Relaxed crystal structures

SiB2O5 (P212121), relaxed in r2SCAN:
{"group": "P2_12_12_1", "cell": {"a": 15.267, "b": 4.379, "c": 4.158}, "sites": [["Si", "4a", 0.4382, 0.7453, 0.7508], ["B", "4a", 0.2961, 0.426, 0.447], ["B", "4a", 0.2963, 0.0743, 0.9424], ["O", "4a", 0.2771, 0.1186, 0.5886], ["O", "4a", 0.2794, 0.3816, 0.0901], ["O", "4a", 0.3768, 0.5472, 0.5112], ["O", "4a", 0.3774, 0.9462, 0.9939], ["O", "4a", 0.5003, -0.0057, 0.5694]]}
